Relaxed structures: Fr2MgF4

Films of Fr2MgF4 with (100) faces were cut to different thicknesses. Each has the bulk's composition, and bare surfaces. Indices refer to the conventional cell of the ordered crystal (I4/mmm). The in-plane lattice was held at the bulk's, and all atoms relaxed.

Fr2MgF4 (I4/mmm), relaxed in PBEsol:
{"group": "I4/mmm", "cell": {"a": 4.215, "c": 15.116}, "sites": [["F", "4c", 0, 0.5, 0], ["F", "4e", 0, 0, 0.1302], ["Fr", "4e", 0, 0, 0.3506], ["Mg", "2a", 0, 0, 0]]}

Fr2MgF4 (I4/mmm), relaxed in r2SCAN:
{"group": "I4/mmm", "cell": {"a": 4.232, "c": 15.257}, "sites": [["F", "4c", 0, 0.5, 0], ["F", "4e", 0, 0, 0.1281], ["Fr", "4e", 0, 0, 0.3501], ["Mg", "2a", 0, 0, 0]]}

The (100) surface of Fr2MgF4 (I4/mmm), 4.2 Å film, relaxed in HSE06:
14
Lattice="15.6165 0 0 0 4.2529 0 0 0 15.1073" pbc="T T F"
F 0 0 5.848
Fr 2.381 2.126 6.123
Fr 13.235 2.126 6.123
F 5.904 2.126 7.051
F 9.713 2.126 7.051
F 7.808 0 7.244
Mg 7.808 2.126 7.332
Mg 0 0 7.775
F 0 2.126 7.863
F 1.904 0 8.056
F 13.712 0 8.056
Fr 5.427 0 8.985
Fr 10.189 0 8.985
F 7.808 2.126 9.259

The (100) surface of Fr2MgF4 (I4/mmm), 4.2 Å film, relaxed in PBEsol:
14
Lattice="15.1165 0 0 0 4.2148 0 0 0 15.1073" pbc="T T F"
F 0 0 5.924
Fr 2.336 2.107 6.176
Fr 12.781 2.107 6.176
F 5.635 2.107 6.994
F 9.481 2.107 6.994
F 7.558 0 7.145
Mg 7.558 2.107 7.249
Mg 0 0 7.858
F 0 2.107 7.962
F 1.923 0 8.113
F 13.194 0 8.113
Fr 5.223 0 8.931
Fr 9.894 0 8.931
F 7.558 2.107 9.183

The (100) surface of Fr2MgF4 (I4/mmm), 4.2 Å film, relaxed in r2SCAN:
14
Lattice="15.2709 0 0 0 4.234 0 0 0 15.1073" pbc="T T F"
F 0 0 5.933
Fr 2.374 2.117 6.163
Fr 12.897 2.117 6.163
F 5.723 2.117 6.977
F 9.548 2.117 6.977
F 7.635 0 7.159
Mg 7.635 2.117 7.247
Mg 0 0 7.86
F 0 2.117 7.948
F 1.912 0 8.13
F 13.359 0 8.13
Fr 5.261 0 8.944
Fr 10.009 0 8.944
F 7.635 2.117 9.174

The (100) surface of Fr2MgF4 (I4/mmm), 6.3 Å film, relaxed in HSE06:
21
Lattice="15.6165 0 0 0 4.2529 0 0 0 17.2147" pbc="T T F"
F 5.888 2.126 6.445
F 9.728 2.126 6.445
Fr 2.315 2.126 6.454
Fr 13.302 2.126 6.454
F 0 0 6.611
F 7.808 0 6.606
Mg 7.808 2.126 6.65
Mg 0 0 8.607
F 2.017 0 8.607
Fr 5.548 0 8.607
Fr 10.068 0 8.607
F 13.6 0 8.607
F 0 2.126 8.607
F 7.808 2.126 8.607
F 0 0 10.604
F 7.808 0 10.609
Mg 7.808 2.126 10.565
Fr 2.315 2.126 10.76
F 5.888 2.126 10.77
F 9.728 2.126 10.77
Fr 13.302 2.126 10.76

The (100) surface of Fr2MgF4 (I4/mmm), 6.3 Å film, relaxed in PBEsol:
21
Lattice="15.1165 0 0 0 4.2148 0 0 0 17.2147" pbc="T T F"
Fr 2.285 2.107 6.478
F 5.62 2.107 6.464
F 9.496 2.107 6.464
Fr 12.832 2.107 6.478
F 0 0 6.608
F 7.558 0 6.593
Mg 7.558 2.107 6.645
Mg 0 0 8.607
F 2.021 0 8.607
Fr 5.333 0 8.607
Fr 9.784 0 8.607
F 13.096 0 8.607
F 0 2.107 8.607
F 7.558 2.107 8.607
F 0 0 10.606
F 7.558 0 10.622
Mg 7.558 2.107 10.569
Fr 2.285 2.107 10.736
Fr 12.832 2.107 10.736
F 5.62 2.107 10.75
F 9.496 2.107 10.75

The (100) surface of Fr2MgF4 (I4/mmm), 6.3 Å film, relaxed in r2SCAN:
21
Lattice="15.2709 0 0 0 4.234 0 0 0 17.2147" pbc="T T F"
F 5.713 2.117 6.447
F 9.558 2.117 6.447
Fr 2.315 2.117 6.461
Fr 12.956 2.117 6.461
F 0 0 6.617
F 7.635 0 6.605
Mg 7.635 2.117 6.648
Mg 0 0 8.607
F 2.015 0 8.607
Fr 5.376 0 8.607
Fr 9.895 0 8.607
F 13.256 0 8.607
F 0 2.117 8.607
F 7.635 2.117 8.607
F 0 0 10.597
F 7.635 0 10.609
Mg 7.635 2.117 10.567
Fr 2.315 2.117 10.754
F 5.713 2.117 10.768
F 9.558 2.117 10.768
Fr 12.956 2.117 10.754

The (100) surface of Fr2MgF4 (I4/mmm), 8.4 Å film, relaxed in HSE06:
28
Lattice="15.6165 0 0 0 4.2529 0 0 0 19.322" pbc="T T F"
Fr 2.238 2.126 6.23
Fr 13.379 2.126 6.23
F 0 0 6.291
F 5.925 2.126 6.715
F 9.691 2.126 6.715
F 7.808 0 6.98
Mg 7.808 2.126 7.015
Mg 0 0 8.311
F 2.002 0 8.262
F 13.614 0 8.262
F 0 2.126 8.28
Fr 5.45 0 8.708
Fr 10.167 0 8.708
F 7.808 2.126 8.998
F 0 0 10.324
Fr 2.359 2.126 10.614
Fr 13.258 2.126 10.614
F 7.808 0 11.042
Mg 7.808 2.126 11.011
F 5.806 2.126 11.06
F 9.811 2.126 11.06
Mg 0 0 12.307
F 0 2.126 12.342
F 1.883 0 12.607
F 13.733 0 12.607
F 7.808 2.126 13.031
Fr 5.571 0 13.092
Fr 10.046 0 13.092

The (100) surface of Fr2MgF4 (I4/mmm), 8.4 Å film, relaxed in PBEsol:
28
Lattice="15.1165 0 0 0 4.2148 0 0 0 19.322" pbc="T T F"
F 0 0 6.336
Fr 2.225 2.107 6.291
Fr 12.892 2.107 6.291
F 5.654 2.107 6.699
F 9.463 2.107 6.699
F 7.558 0 6.913
Mg 7.558 2.107 6.964
F 2.006 0 8.308
F 13.11 0 8.308
F 0 2.107 8.337
Mg 0 0 8.35
Fr 5.256 0 8.706
Fr 9.861 0 8.706
F 7.558 2.107 8.954
F 0 0 10.368
Fr 2.302 2.107 10.616
Fr 12.814 2.107 10.616
F 7.558 0 10.985
F 5.552 2.107 11.014
Mg 7.558 2.107 10.972
F 9.564 2.107 11.014
Mg 0 0 12.358
F 0 2.107 12.409
F 1.904 0 12.623
F 13.212 0 12.623
Fr 5.334 0 13.031
Fr 9.783 0 13.031
F 7.558 2.107 12.986

The (100) surface of Fr2MgF4 (I4/mmm), 8.4 Å film, relaxed in r2SCAN:
28
Lattice="15.2709 0 0 0 4.234 0 0 0 19.322" pbc="T T F"
Fr 2.255 2.117 6.282
Fr 13.016 2.117 6.282
F 0 0 6.364
F 5.742 2.117 6.662
F 9.529 2.117 6.662
F 7.635 0 6.907
Mg 7.635 2.117 6.947
F 1.996 0 8.329
F 13.275 0 8.329
Mg 0 0 8.373
F 0 2.117 8.362
Fr 5.304 0 8.694
Fr 9.967 0 8.694
F 7.635 2.117 8.933
F 0 0 10.389
Fr 2.332 2.117 10.628
Fr 12.939 2.117 10.628
Mg 7.635 2.117 10.949
F 7.635 0 10.96
F 5.64 2.117 10.993
F 9.631 2.117 10.993
Mg 0 0 12.375
F 0 2.117 12.415
F 1.893 0 12.66
F 13.378 0 12.66
Fr 5.38 0 13.04
Fr 9.891 0 13.04
F 7.635 2.117 12.958

The (100) surface of Fr2MgF4 (I4/mmm), 10.5 Å film, relaxed in HSE06:
35
Lattice="15.6165 0 0 0 4.2529 0 0 0 21.4293" pbc="T T F"
Fr 2.241 2.126 6.44
Fr 13.376 2.126 6.44
F 5.912 2.126 6.459
F 9.704 2.126 6.459
F 0 0 6.588
F 7.808 0 6.673
Mg 7.808 2.126 6.723
F 1.98 0 8.54
Fr 5.508 0 8.514
Fr 10.108 0 8.514
F 13.637 0 8.54
Mg 0 0 8.62
F 0 2.126 8.613
F 7.808 2.126 8.694
F 0 0 10.715
F 7.808 0 10.715
Fr 2.388 2.126 10.715
F 5.807 2.126 10.715
Mg 7.808 2.126 10.715
F 9.81 2.126 10.715
Fr 13.229 2.126 10.715
F 7.808 2.126 12.735
Mg 0 0 12.81
F 0 2.126 12.816
F 1.98 0 12.889
Fr 5.508 0 12.915
Fr 10.108 0 12.915
F 13.637 0 12.889
Mg 7.808 2.126 14.706
F 0 0 14.841
F 7.808 0 14.757
Fr 2.241 2.126 14.989
F 5.912 2.126 14.97
F 9.704 2.126 14.97
Fr 13.376 2.126 14.989

The (100) surface of Fr2MgF4 (I4/mmm), 10.5 Å film, relaxed in PBEsol:
35
Lattice="15.1165 0 0 0 4.2148 0 0 0 21.4293" pbc="T T F"
Fr 2.232 2.107 6.47
F 5.639 2.107 6.481
F 9.477 2.107 6.481
Fr 12.884 2.107 6.47
F 0 0 6.591
F 7.558 0 6.66
Mg 7.558 2.107 6.715
F 1.986 0 8.545
Fr 5.303 0 8.544
Fr 9.813 0 8.544
F 13.13 0 8.545
Mg 0 0 8.613
F 0 2.107 8.621
F 7.558 2.107 8.696
F 0 0 10.715
F 7.558 0 10.715
Fr 2.31 2.107 10.715
F 5.558 2.107 10.715
Mg 7.558 2.107 10.715
F 9.558 2.107 10.715
Fr 12.806 2.107 10.715
F 7.558 2.107 12.734
Mg 0 0 12.816
F 0 2.107 12.808
F 1.986 0 12.884
Fr 5.303 0 12.885
Fr 9.813 0 12.885
F 13.13 0 12.884
Mg 7.558 2.107 14.714
F 0 0 14.839
F 7.558 0 14.769
F 5.639 2.107 14.948
F 9.477 2.107 14.948
Fr 2.232 2.107 14.959
Fr 12.884 2.107 14.959

The (100) surface of Fr2MgF4 (I4/mmm), 10.5 Å film, relaxed in r2SCAN:
35
Lattice="15.2709 0 0 0 4.234 0 0 0 21.4293" pbc="T T F"
Fr 2.247 2.117 6.45
F 5.73 2.117 6.464
F 9.541 2.117 6.464
Fr 13.024 2.117 6.45
F 0 0 6.606
F 7.635 0 6.663
Mg 7.635 2.117 6.716
F 1.979 0 8.55
Fr 5.345 0 8.536
Fr 9.926 0 8.536
F 13.292 0 8.55
Mg 0 0 8.622
F 0 2.117 8.621
F 7.635 2.117 8.692
F 0 0 10.715
F 7.635 0 10.715
Fr 2.355 2.117 10.715
F 5.646 2.117 10.715
Mg 7.635 2.117 10.715
F 9.624 2.117 10.715
Fr 12.916 2.117 10.715
F 7.635 2.117 12.738
Mg 0 0 12.807
F 0 2.117 12.808
F 1.979 0 12.879
Fr 5.345 0 12.894
Fr 9.926 0 12.894
F 13.292 0 12.879
Mg 7.635 2.117 14.714
F 0 0 14.824
F 7.635 0 14.766
Fr 2.247 2.117 14.979
F 5.73 2.117 14.965
F 9.541 2.117 14.965
Fr 13.024 2.117 14.979
